Relaxed crystal structures

NaCuCdI4 (I-4), relaxed in r2SCAN:
{"group": "I-4", "cell": {"a": 6.256, "c": 14.02}, "sites": [["Na", "2a", 0, 0, 0], ["Cu", "2c", 0, 0.5, 0.25], ["Cd", "2d", 0, 0.5, 0.75], ["I", "8g", 0.2188, 0.2464, 0.3632]]}

CuCd2AlTe4 (I-4), relaxed in r2SCAN:
{"group": "I-4", "cell": {"a": 6.318, "c": 12.439}, "sites": [["Cd", "2a", 0, 0, 0], ["Cd", "2c", 0, 0.5, 0.25], ["Cu", "2d", 0, 0.5, 0.75], ["Al", "2b", 0, 0, 0.5], ["Te", "8g", 0.7525, 0.7191, 0.8727]]}
